Relaxed structures: I4/mmm SnF4(001) on P4/nmm SmSF(001)

5 cells of SnF4(001) on 5 of SmSF(001), with [1-20] along [120]; the film is strained by −4.9% and −4.9% in the plane and +0.0% along its normal. The learned potential PET-MAD placed the film on the substrate, for up to three pairs of terminations. DFT then relaxed up to 6 Å on each side of the interface, with the rest of the substrate held and the rest of the film rigid, and the same atoms of each slab alone.

The strained slab of I4/mmm SnF4(001) alone (100 F and 25 Sn atoms), relaxed in r2SCAN+rVV10:
125
Lattice="3.8662 7.7325 0 -7.7325 3.8662 0 0 0 33.6" pbc="T T F"
F -6.259 4.903 6.695
F 2.003 6.494 7.203
F -2.575 7.47 7.3
F -0.815 3.716 7.396
F -4.722 2.893 7.906
Sn -5.945 4.597 8.509
F -4.409 5.903 8.623
F -3.795 11.32 8.813
F -4.308 8.703 9.028
Sn 2.142 6.448 9.069
Sn -2.903 7.225 9.133
F 0.561 7.827 9.064
F -1.767 1.892 9.189
F 0.885 4.895 9.233
F -1.448 5.834 9.167
F 0.765 2.275 9.273
Sn -0.82 3.788 9.272
F -2.925 3.897 9.326
Sn -3.8 2.08 9.545
F -1.678 8.816 9.518
F -5.327 3.714 10.128
F 2.3 6.584 10.937
F -3.19 7.05 10.986
F -0.802 3.886 11.156
F 0.197 9.535 11.413
F -0.956 1.3 11.663
F -3.472 4.493 11.67
F -0.374 6.755 11.652
F -5.782 7.492 11.654
F -2.726 9.843 11.663
Sn -1.112 1.34 13.543
F 0.431 2.503 13.539
F -2.276 2.884 13.538
F -4.982 3.276 13.539
Sn -3.432 4.433 13.543
F 0.817 5.204 13.538
F -1.889 5.596 13.539
F -4.596 5.977 13.538
Sn -0.339 6.752 13.543
Sn -5.752 7.526 13.543
F 1.204 7.916 13.539
F -1.503 8.297 13.538
F -4.209 8.689 13.539
Sn -2.659 9.845 13.543
F -3.823 11.39 13.538
F -0.729 4.046 15.431
F -6.141 4.819 15.431
F 2.364 6.366 15.431
F -3.048 7.139 15.431
F 0.045 9.459 15.431
F -1.115 1.34 15.456
F -3.434 4.433 15.456
F -0.341 6.753 15.456
F -5.754 7.526 15.456
F -2.661 9.845 15.456
F 0.43 2.497 17.34
F -2.276 2.89 17.341
F -4.982 3.271 17.34
Sn -0.726 4.046 17.345
Sn -6.138 4.819 17.345
F 0.817 5.21 17.341
F -1.889 5.59 17.34
F -4.595 5.983 17.341
Sn 2.367 6.366 17.345
Sn -3.045 7.139 17.345
F 1.204 7.91 17.34
F -1.502 8.303 17.341
F -4.209 8.683 17.34
Sn 0.048 9.459 17.345
F -3.822 11.396 17.341
F -1.115 1.34 19.233
F -3.435 4.433 19.233
F -0.342 6.753 19.233
F -5.755 7.526 19.233
F -2.662 9.845 19.233
F -0.728 4.046 19.258
F -6.141 4.819 19.258
F 2.365 6.366 19.258
F -3.048 7.139 19.258
F 0.045 9.459 19.258
Sn -1.112 1.34 21.147
F 0.431 2.503 21.143
F -2.276 2.884 21.142
F -4.982 3.276 21.143
Sn -3.432 4.433 21.147
F 0.817 5.204 21.142
F -1.889 5.596 21.143
F -4.596 5.977 21.142
Sn -0.339 6.752 21.147
Sn -5.752 7.526 21.147
F 1.204 7.916 21.143
F -1.503 8.297 21.142
F -4.209 8.689 21.143
Sn -2.659 9.845 21.147
F -3.823 11.39 21.142
F -1.115 1.341 23.05
F -0.734 4.031 23.149
F -3.435 4.434 23.05
F -6.146 4.804 23.149
F 2.359 6.351 23.149
F -0.342 6.753 23.05
F -3.053 7.124 23.149
F -5.754 7.527 23.05
F 0.04 9.444 23.149
F -2.661 9.846 23.05
F 0.477 2.507 25.078
F -2.309 2.891 25.078
F -4.935 3.28 25.078
Sn -0.735 4.01 25.053
Sn -6.148 4.783 25.053
F 0.784 5.211 25.078
F -1.842 5.6 25.078
F -4.629 5.984 25.078
Sn 2.357 6.329 25.053
Sn -3.055 7.103 25.053
F 1.251 7.92 25.078
F -1.536 8.304 25.078
F -4.162 8.693 25.078
Sn 0.038 9.422 25.053
F -3.856 11.397 25.078
F -0.749 3.988 26.939
F -6.162 4.761 26.939
F 2.344 6.308 26.939
F -3.069 7.081 26.939
F 0.024 9.401 26.939
